Relaxed crystal structures

Si39P2Se40S39 (P1), relaxed in vdW-DF3-opt2:
{"group": "P1", "cell": {"a": 13.201, "b": 16.403, "c": 14.481, "alpha": 80.49, "beta": 105.67, "gamma": 83.2}, "sites": [["P", "1a", 0.0648, 0.0287, 0.0784], ["P", "1a", 0.8794, 0.453, 0.4679], ["Si", "1a", 0.065, 0.4254, 0.2832], ["Si", "1a", 0.065, 0.8282, 0.4774], ["Si", "1a", 0.0678, 0.2284, 0.6779], ["Si", "1a", 0.0641, 0.6266, 0.8788], ["Si", "1a", 0.5658, 0.0256, 0.0794], ["Si", "1a", 0.5638, 0.4257, 0.2781], ["Si", "1a", 0.5652, 0.8253, 0.4791], ["Si", "1a", 0.5673, 0.2266, 0.6787], ["Si", "1a", 0.5647, 0.6257, 0.8785], ["Si", "1a", 0.4342, 0.9737, 0.9211], ["Si", "1a", 0.433, 0.3729, 0.1203], ["Si", "1a", 0.4352, 0.772, 0.3214], ["Si", "1a", 0.4357, 0.1739, 0.5214], ["Si", "1a", 0.4347, 0.5726, 0.7205], ["Si", "1a", 0.9316, 0.9745, 0.9176], ["Si", "1a", 0.9348, 0.3765, 0.1216], ["Si", "1a", 0.9326, 0.7754, 0.3208], ["Si", "1a", 0.9362, 0.1742, 0.5218], ["Si", "1a", 0.9348, 0.5767, 0.7174], ["Si", "1a", 0.4351, 0.1779, 0.2747], ["Si", "1a", 0.4355, 0.5778, 0.4738], ["Si", "1a", 0.4346, 0.9791, 0.674], ["Si", "1a", 0.4344, 0.3782, 0.8728], ["Si", "1a", 0.4337, 0.7782, 0.0732], ["Si", "1a", 0.9334, 0.1825, 0.2729], ["Si", "1a", 0.9302, 0.5742, 0.4742], ["Si", "1a", 0.9349, 0.9794, 0.6725], ["Si", "1a", 0.9347, 0.3827, 0.8728], ["Si", "1a", 0.935, 0.7792, 0.0757], ["Si", "1a", 0.0631, 0.0256, 0.3273], ["Si", "1a", 0.0532, 0.4237, 0.523], ["Si", "1a", 0.0653, 0.8216, 0.7262], ["Si", "1a", 0.0629, 0.2239, 0.9208], ["Si", "1a", 0.0644, 0.6208, 0.1275], ["Si", "1a", 0.5656, 0.02, 0.3267], ["Si", "1a", 0.5658, 0.4206, 0.5251], ["Si", "1a", 0.5642, 0.8209, 0.7259], ["Si", "1a", 0.566, 0.2209, 0.9265], ["Si", "1a", 0.5634, 0.6202, 0.1259], ["Se", "1a", 0.1335, 0.9475, 0.2304], ["Se", "1a", 0.1412, 0.3459, 0.4368], ["Se", "1a", 0.1385, 0.7466, 0.6328], ["Se", "1a", 0.138, 0.1442, 0.8343], ["Se", "1a", 0.1371, 0.5452, 0.0343], ["Se", "1a", 0.6375, 0.9431, 0.2342], ["Se", "1a", 0.6341, 0.342, 0.4322], ["Se", "1a", 0.6374, 0.7439, 0.6346], ["Se", "1a", 0.6385, 0.1437, 0.8343], ["Se", "1a", 0.6364, 0.5438, 0.0335], ["Se", "1a", 0.363, 0.0566, 0.7664], ["Se", "1a", 0.3608, 0.4543, 0.965], ["Se", "1a", 0.3633, 0.8552, 0.1667], ["Se", "1a", 0.3616, 0.2551, 0.3658], ["Se", "1a", 0.363, 0.6551, 0.5657], ["Se", "1a", 0.8636, 0.0585, 0.7652], ["Se", "1a", 0.8618, 0.4579, 0.9659], ["Se", "1a", 0.863, 0.8593, 0.1647], ["Se", "1a", 0.8637, 0.2579, 0.3672], ["Se", "1a", 0.8656, 0.6614, 0.566], ["Se", "1a", 0.1352, 0.146, 0.0838], ["Se", "1a", 0.1339, 0.5479, 0.2864], ["Se", "1a", 0.1415, 0.9474, 0.4824], ["Se", "1a", 0.142, 0.3453, 0.6837], ["Se", "1a", 0.136, 0.7476, 0.8851], ["Se", "1a", 0.6393, 0.1452, 0.0852], ["Se", "1a", 0.6372, 0.5452, 0.2841], ["Se", "1a", 0.6372, 0.9455, 0.4854], ["Se", "1a", 0.6395, 0.3464, 0.6845], ["Se", "1a", 0.6354, 0.7466, 0.885], ["Se", "1a", 0.3605, 0.8543, 0.9148], ["Se", "1a", 0.3632, 0.251, 0.115], ["Se", "1a", 0.3624, 0.6525, 0.3146], ["Se", "1a", 0.3635, 0.0539, 0.5153], ["Se", "1a", 0.3623, 0.4527, 0.714], ["Se", "1a", 0.8628, 0.8546, 0.9151], ["Se", "1a", 0.863, 0.2554, 0.1138], ["Se", "1a", 0.8612, 0.6572, 0.3153], ["Se", "1a", 0.8627, 0.0543, 0.5144], ["Se", "1a", 0.8696, 0.4526, 0.7121], ["S", "1a", 0.1059, 0.1473, 0.3273], ["S", "1a", 0.1033, 0.5447, 0.5295], ["S", "1a", 0.106, 0.9453, 0.7302], ["S", "1a", 0.1069, 0.3441, 0.9327], ["S", "1a", 0.1059, 0.7446, 0.1295], ["S", "1a", 0.6065, 0.1432, 0.3291], ["S", "1a", 0.6071, 0.5437, 0.5274], ["S", "1a", 0.6059, 0.944, 0.7292], ["S", "1a", 0.6062, 0.3441, 0.9288], ["S", "1a", 0.6047, 0.7435, 0.1287], ["S", "1a", 0.394, 0.0546, 0.272], ["S", "1a", 0.3942, 0.4549, 0.4715], ["S", "1a", 0.3927, 0.8563, 0.6711], ["S", "1a", 0.3948, 0.2543, 0.8711], ["S", "1a", 0.3918, 0.6556, 0.0696], ["S", "1a", 0.893, 0.0581, 0.2706], ["S", "1a", 0.8935, 0.8566, 0.671], ["S", "1a", 0.8929, 0.2586, 0.869], ["S", "1a", 0.8927, 0.6573, 0.07], ["S", "1a", 0.3943, 0.0497, 0.0186], ["S", "1a", 0.3919, 0.4489, 0.217], ["S", "1a", 0.3935, 0.8483, 0.4181], ["S", "1a", 0.3959, 0.2497, 0.6189], ["S", "1a", 0.3933, 0.6486, 0.8176], ["S", "1a", 0.898, 0.0534, 0.0182], ["S", "1a", 0.8929, 0.4482, 0.2214], ["S", "1a", 0.8944, 0.8539, 0.4175], ["S", "1a", 0.8956, 0.2487, 0.6196], ["S", "1a", 0.8931, 0.6488, 0.8185], ["S", "1a", 0.1056, 0.9536, 0.9856], ["S", "1a", 0.1058, 0.3531, 0.1816], ["S", "1a", 0.1054, 0.7548, 0.3787], ["S", "1a", 0.1071, 0.1494, 0.5823], ["S", "1a", 0.107, 0.5531, 0.7812], ["S", "1a", 0.6056, 0.9494, 0.982], ["S", "1a", 0.6042, 0.3493, 0.1809], ["S", "1a", 0.6064, 0.7492, 0.3824], ["S", "1a", 0.6073, 0.1501, 0.5816], ["S", "1a", 0.6063, 0.55, 0.7814]]}
